Relaxed point defects in GaAl2As3 (Cc)

Each is one defect in a periodic cell, named by the atoms that it adds and removes. Nearby atoms may have rearranged, and its site needn't be the most stable one. Unless it was free, the lattice is the bulk crystal's, which may come from another functional.

One interstitial H atom (Al4As6Ga2H), relaxed in r2SCAN+rVV10 with the lattice free:
13
Lattice="-2.2732 -0.0854 6.4351 3.4504 -5.9872 0.093 3.5422 6.0401 -0.0319" pbc="T T T"
Al 3.597 2.954 0.067
Ga 3.502 -5.087 0.228
As 3.495 -1.002 2.239
As 3.479 2.981 2.482
As -0.057 1.052 2.561
Ga 2.283 5.034 3.145
Al 2.328 0.93 3.231
Al 2.179 -2.723 3.442
H 1.409 -1.25 4.221
As -1.165 -1.162 5.643
As 2.524 0.93 5.685
As 2.488 -3.285 5.82
Al 1.277 -1.163 6.028
